Relaxed structures from a DFT study of the aqueous cleavage of the Si-N bond of SiF3-N(SiH3)2 (a cluster model of silicon nitride) by HF2⁻ with NH4⁺; 3 further explicit waters, its parts already together

They can include metastable forms and fragments. Learned potentials proposed many of the starting structures.

The products' complex (5 F, 17 H, 2 N, 3 O and 3 Si atoms, singlet), relaxed in B3LYP-D4 in a continuum of water:
30
pbc="F F F"
F -0.949 1.845 -1.017
Si -1.906 0.426 -1.004
F -1.473 0.182 -2.64
F -3.28 1.285 -1.431
N -0.529 -1.472 2.052
Si -0.752 -3.206 1.961
Si 0.739 -0.678 2.96
F -2.18 0.63 0.651
F -2.721 -1.043 -0.982
N 0.897 1.389 -3.421
O 1.147 2.776 0.446
O -0.347 -0.551 -0.567
O 2.009 0.616 -0.931
H -1.43 -3.758 3.162
H 0.598 -3.808 1.849
H -1.564 -3.529 0.765
H 0.661 0.775 2.687
H 0.622 -0.897 4.426
H 2.037 -1.227 2.503
H -0.347 -0.914 0.366
H 1.316 1.027 -4.285
H 0.818 2.409 -3.485
H -0.045 0.976 -3.277
H 1.485 1.133 -2.599
H 1.038 2.608 1.395
H 0.286 2.529 0.047
H -1.413 -0.949 2.085
H 0.55 -0.129 -0.712
H 2.816 0.15 -0.664
H 1.915 1.405 -0.338

An intermediate (5 F, 17 H, 2 N, 3 O and 3 Si atoms, singlet), relaxed in B3LYP-D4 in a continuum of water:
30
pbc="F F F"
F 0.203 1.139 0.17
Si 0.281 -0.341 0.863
F -0.509 -1.532 0.046
F 1.671 -0.66 -0.086
N 1.118 -0.659 2.341
Si 2.833 -1.024 2.299
Si 0.24 -0.618 3.859
F -0.353 2.733 -2.682
F -1.185 0.008 1.681
N 1.307 0.441 -2.716
O -2.235 1.313 -2.316
O -3.076 1.433 0.248
O -1.07 -1.144 -2.673
H 3.291 -1.168 3.702
H 3.13 -2.299 1.601
H 3.627 0.065 1.682
H -0.885 -1.584 3.885
H 1.187 -1.011 4.931
H -0.272 0.734 4.189
H -1.195 2.129 -2.502
H 0.53 -0.227 -2.899
H 1.719 0.202 -1.801
H 2.019 0.373 -3.45
H 0.906 1.397 -2.691
H -2.551 1.345 -1.371
H -1.906 0.392 -2.462
H -2.465 0.917 0.811
H -3.946 1.026 0.38
H -0.982 -1.546 -1.789
H -1.429 -1.835 -3.25

An intermediate (5 F, 17 H, 2 N, 3 O and 3 Si atoms, singlet), relaxed in B3LYP-D4 in a continuum of water:
30
pbc="F F F"
F 1.245 2.095 1.24
Si 0.513 0.684 0.651
F -0.272 -0.687 -0.049
F 1.92 0.324 -0.299
N 1.067 -0.299 2.073
Si 0.553 -1.936 2.212
Si 2.09 0.45 3.239
F -0.018 1.627 -0.755
F -0.988 1.13 1.388
N 1.4 0.154 -2.996
O -2.177 1.155 -1.981
O -3.386 0.888 0.229
O -1.16 -1.153 -2.526
H 1.068 -2.501 3.49
H -0.926 -2.098 2.253
H 1.06 -2.828 1.132
H 1.45 1.572 3.981
H 2.473 -0.558 4.266
H 3.365 0.97 2.673
H -1.305 1.448 -1.557
H 0.509 -0.374 -3.045
H 1.676 0.246 -1.994
H 2.128 -0.341 -3.522
H 1.266 1.087 -3.401
H -2.788 1.014 -1.151
H -1.949 0.228 -2.329
H -2.555 0.921 0.762
H -3.762 0.007 0.385
H -0.881 -1.255 -1.589
H -1.616 -1.97 -2.779

An intermediate (5 F, 17 H, 2 N, 3 O and 3 Si atoms, singlet), relaxed in B3LYP-D4 in a continuum of water:
30
pbc="F F F"
F 0.656 -1.065 -1.219
Si -0.861 -1.792 -0.924
F -0.311 -3.297 -1.414
F -2.41 -2.38 -0.575
N -1.499 0.006 -0.33
Si -1.785 1.155 -1.695
Si -2.859 -0.051 0.856
F -1.349 -1.384 -2.494
F -0.386 -2.088 0.69
N 1.47 -0.609 2.13
O 3.123 -0.638 -0.227
O 2.736 2.083 -0.469
O 0.462 1.733 0.98
H -2.98 0.742 -2.451
H -0.572 1.264 -2.523
H -2.06 2.469 -1.063
H -2.624 -1.077 1.884
H -4.118 -0.262 0.116
H -2.894 1.285 1.498
H 1.251 1.978 0.432
H 2.581 2.297 -1.401
H 1.091 0.347 1.954
H 0.768 -1.291 1.794
H 2.321 -0.719 1.551
H 2.313 -0.948 -0.686
H 3.859 -1.143 -0.605
H -0.709 0.45 0.182
H 2.987 1.128 -0.463
H 0.119 2.559 1.35
H 1.679 -0.753 3.122

The reactants' complex (5 F, 17 H, 2 N, 3 O and 3 Si atoms, singlet), relaxed in B3LYP-D4 in a continuum of water:
30
pbc="F F F"
F 1.176 0.127 1.073
Si 0.43 -1.218 1.482
F 0.631 -1.219 3.076
F 1.298 -2.452 0.987
N -1.214 -1.311 1.154
Si -2.352 -0.29 2.044
Si -1.941 -2.403 -0.031
F 0.412 -1.099 -1.284
F 0.317 -2.582 -3.111
N 0.185 2.802 0.382
O -1.102 1.069 -1.378
O 2.872 2.507 -0.389
O 2.713 0.149 -1.759
H -1.622 0.913 2.508
H -2.921 -1.012 3.205
H -3.442 0.084 1.114
H -1.016 -3.512 -0.332
H -3.164 -2.942 0.62
H -2.36 -1.698 -1.259
H 0.35 -1.952 -2.322
H 1.21 2.731 0.167
H 0.011 2.507 1.348
H -0.341 2.174 -0.278
H -0.128 3.771 0.266
H -0.551 0.246 -1.39
H -1.093 1.396 -2.29
H 2.863 1.632 -0.856
H 3.483 2.391 0.354
H 1.874 -0.329 -1.545
H 3.421 -0.48 -1.553

An intermediate (5 F, 17 H, 2 N, 3 O and 3 Si atoms, singlet), relaxed in B3LYP-D4 in a continuum of water:
30
pbc="F F F"
F -3.335 1.515 0.141
Si -1.888 0.751 0.129
F -2.531 -0.432 -0.903
F -1.203 2.041 0.986
N -1.484 -0.405 1.356
Si -2.12 -2.032 1.248
Si -0.447 0.077 2.681
F 4.034 0.985 1.785
F 2.974 0.857 -0.311
N 1.594 -1.347 -0.941
O -0.24 -0.53 -3.06
O 1.197 2.583 -0.968
O -0.805 1.157 -1.156
H -1.834 -2.714 2.535
H -1.481 -2.829 0.17
H -3.589 -2.047 1.053
H -1.097 1.031 3.613
H -0.114 -1.146 3.454
H 0.828 0.66 2.202
H 3.576 0.929 0.886
H 1.017 -1.63 -0.143
H 0.976 -1.14 -1.748
H 2.228 -2.116 -1.182
H 2.153 -0.489 -0.685
H -0.948 -1.128 -3.35
H 0.129 -0.147 -3.872
H 1.93 1.962 -0.68
H 1.112 3.244 -0.263
H 0.044 1.809 -1.041
H -0.675 0.53 -1.935

An intermediate (5 F, 17 H, 2 N, 3 O and 3 Si atoms, singlet), relaxed in B3LYP-D4 in a continuum of water:
30
pbc="F F F"
F -2.288 0.578 -0.809
Si -0.633 0.587 -1.3
F -0.839 2.187 -1.804
F -1.043 -0.044 -2.8
N 1.152 0.665 -1.536
Si 1.892 2.196 -1.843
Si 2.068 -0.798 -1.603
F -0.517 -1.003 -0.622
F -1.871 -1.373 3.076
N -3.353 -1.485 0.671
O -0.381 1.292 0.518
O 0.185 -1.669 1.892
O 1.742 0.603 2.009
H 1.568 2.78 -3.173
H 3.37 2.023 -1.81
H 1.564 3.217 -0.814
H 2.31 -1.42 -0.273
H 3.408 -0.504 -2.179
H 1.447 -1.833 -2.469
H -2.978 -0.716 0.077
H -2.898 -1.452 1.605
H -4.368 -1.384 0.776
H -3.15 -2.388 0.228
H -0.061 -1.514 0.952
H -1.121 1.129 1.124
H 0.455 1.06 1.008
H 0.818 -0.939 2.086
H -0.952 -1.488 2.595
H 2.622 0.563 1.601
H 1.852 1.132 2.815

An intermediate (5 F, 17 H, 2 N, 3 O and 3 Si atoms, singlet), relaxed in B3LYP-D4 in a continuum of water:
30
pbc="F F F"
F -0.012 -0.267 2.117
Si -1.07 -0.026 0.886
F -2.29 -0.816 1.773
F 0.249 0.689 -0.009
N -1.973 1.456 0.8
Si -1.246 2.891 0.113
Si -3.611 1.483 1.42
F 2.164 -4.527 0.735
F 2.596 -2.682 -0.698
N 2.819 -0.323 0.609
O 1.159 0.593 -2.661
O 0.68 -1.859 -2.014
O -1.118 -1.228 -0.293
H -0.969 2.761 -1.339
H 0.005 3.282 0.807
H -2.209 4.008 0.28
H -4.185 2.816 1.108
H -4.479 0.47 0.772
H -3.678 1.308 2.892
H 2.346 -3.754 0.131
H 1.925 0.157 0.407
H 2.81 -1.264 0.144
H 2.924 -0.434 1.623
H 3.602 0.235 0.25
H 2.093 0.849 -2.73
H 0.865 0.925 -1.791
H 1.487 -2.232 -1.486
H 0.949 -0.943 -2.373
H -0.05 -1.651 -1.328
H -1.783 -1.916 -0.143
